Relaxed surfaces of Ti6HN2C3 (C2/m)

Miller indices refer to the conventional cell with roughly a = 5.2 Å, b = 9.1 Å, c = 5.2 Å, beta = 109.5°. A slab's termination, or an adsorbate's site, needn't be the most stable one. Unless it was free, the lattice is the bulk crystal's, which may come from another functional.

A (131) slab (12 C, 4 H, 8 N and 24 Ti atoms), relaxed in RPBE:
48
Lattice="6.8339 0 0 -2.7101 8.232 0 0 0 21.3991" pbc="T T F"
N 4.116 1.329 7.39
C 1.368 2.724 7.429
N -1.323 4.123 7.374
C 2.722 5.491 7.393
C -2.671 8.221 7.365
Ti 6.138 2.045 7.49
Ti 4.705 6.096 7.515
H 0.026 6.85 7.515
Ti 2.014 0.802 7.563
Ti 3.494 3.388 7.556
Ti 0.723 4.627 7.582
Ti 2.215 7.631 7.574
Ti 2.754 5.479 9.535
C 2.065 0.672 9.611
Ti 4.078 1.317 9.622
H 6.154 2.023 9.585
C 3.456 3.41 9.624
Ti 5.451 4.177 9.633
N 0.72 4.771 9.598
C -2.016 6.15 9.601
N 2.092 7.524 9.599
Ti -2.662 8.115 9.648
Ti 1.492 2.776 9.675
Ti 0.06 6.825 9.709
Ti 2.07 0.668 11.69
Ti 0.638 4.716 11.724
C 4.146 1.343 11.798
N 1.41 2.721 11.802
Ti 3.512 3.315 11.766
C -1.326 4.083 11.775
H 2.81 5.469 11.814
Ti -1.948 6.176 11.777
C 0.065 6.82 11.788
Ti 2.081 7.61 11.751
N -2.672 8.201 11.8
Ti -0.624 2.013 11.864
Ti 1.407 2.866 13.817
Ti 5.47 4.105 13.843
Ti 0.116 6.69 13.836
Ti 4.039 8.093 13.825
H 2.104 0.642 13.884
Ti 4.259 1.396 13.884
Ti 2.826 5.448 13.909
C -0.592 2.001 14.006
N 3.453 3.37 14.025
C 0.762 4.769 13.97
N -1.986 6.164 14.009
C 2.091 7.504 14.034

A (131) slab with H added as an adsorbate (12 C, 5 H, 8 N and 24 Ti atoms), relaxed in RPBE with the first 24 atoms held:
49
Lattice="6.8339 0 0 -2.7101 8.232 0 0 0 21.3991" pbc="T T F"
N 4.116 1.329 6.14
N -1.323 4.123 6.124
C 2.722 5.491 6.143
C -2.671 8.221 6.115
Ti 6.138 2.045 6.24
C 1.368 2.724 6.179
Ti 2.014 0.802 6.313
Ti 3.494 3.388 6.306
Ti 0.723 4.627 6.332
Ti 4.705 6.096 6.265
H 0.026 6.85 6.265
Ti 2.215 7.631 6.324
H 6.154 2.023 8.335
N 0.72 4.771 8.348
Ti 2.754 5.479 8.285
N 2.092 7.524 8.349
C 2.065 0.672 8.361
Ti 4.078 1.317 8.372
Ti 1.492 2.776 8.425
C 3.456 3.41 8.374
Ti 5.451 4.177 8.383
C -2.016 6.15 8.351
Ti -2.662 8.115 8.398
Ti 0.06 6.825 8.459
Ti 2.072 0.666 10.442
C 4.146 1.343 10.542
N 1.415 2.726 10.548
Ti 3.516 3.315 10.506
C -1.323 4.079 10.525
Ti 0.636 4.723 10.471
H 2.807 5.475 10.548
Ti -1.952 6.175 10.519
C 0.061 6.823 10.534
Ti 2.08 7.607 10.493
Ti -0.607 2.006 10.65
N -2.671 8.199 10.55
H 2.133 0.642 12.639
Ti 4.207 1.374 12.619
Ti 1.451 2.903 12.551
Ti 5.447 4.139 12.588
Ti 2.81 5.455 12.629
Ti 0.113 6.698 12.581
Ti 4.028 8.043 12.569
C 0.757 4.783 12.718
C -0.608 2.014 12.829
N 3.443 3.383 12.763
N -1.994 6.161 12.757
C 2.081 7.5 12.78
H -0.074 1.829 13.819

A (131) slab with H added as an adsorbate (12 C, 5 H, 8 N and 24 Ti atoms), relaxed in RPBE with the first 24 atoms held:
49
Lattice="6.8339 0 0 -2.7101 8.232 0 0 0 21.3991" pbc="T T F"
N 4.116 1.329 6.14
N -1.323 4.123 6.124
C 2.722 5.491 6.143
C -2.671 8.221 6.115
Ti 6.138 2.045 6.24
C 1.368 2.724 6.179
Ti 2.014 0.802 6.313
Ti 3.494 3.388 6.306
Ti 0.723 4.627 6.332
Ti 4.705 6.096 6.265
H 0.026 6.85 6.265
Ti 2.215 7.631 6.324
H 6.154 2.023 8.335
N 0.72 4.771 8.348
Ti 2.754 5.479 8.285
N 2.092 7.524 8.349
C 2.065 0.672 8.361
Ti 4.078 1.317 8.372
Ti 1.492 2.776 8.425
C 3.456 3.41 8.374
Ti 5.451 4.177 8.383
C -2.016 6.15 8.351
Ti -2.662 8.115 8.398
Ti 0.06 6.825 8.459
Ti 2.067 0.668 10.438
H 2.795 5.47 10.406
C 4.143 1.342 10.547
Ti 3.518 3.307 10.513
C -1.335 4.087 10.532
Ti 0.632 4.713 10.475
Ti -1.937 6.172 10.526
C 0.069 6.815 10.547
Ti 2.071 7.617 10.504
Ti -0.628 2.013 10.609
N 1.419 2.735 10.56
N -2.682 8.183 10.562
H 2.112 0.648 12.63
Ti 4.26 1.401 12.633
Ti 1.404 2.862 12.568
Ti 5.471 4.098 12.592
Ti 0.118 6.683 12.592
Ti 4.033 8.094 12.578
C 0.767 4.765 12.709
N -1.99 6.165 12.744
C -0.593 2.002 12.752
N 3.453 3.368 12.763
C 2.089 7.506 12.772
Ti 2.835 5.434 13.01
H 2.874 5.407 14.749
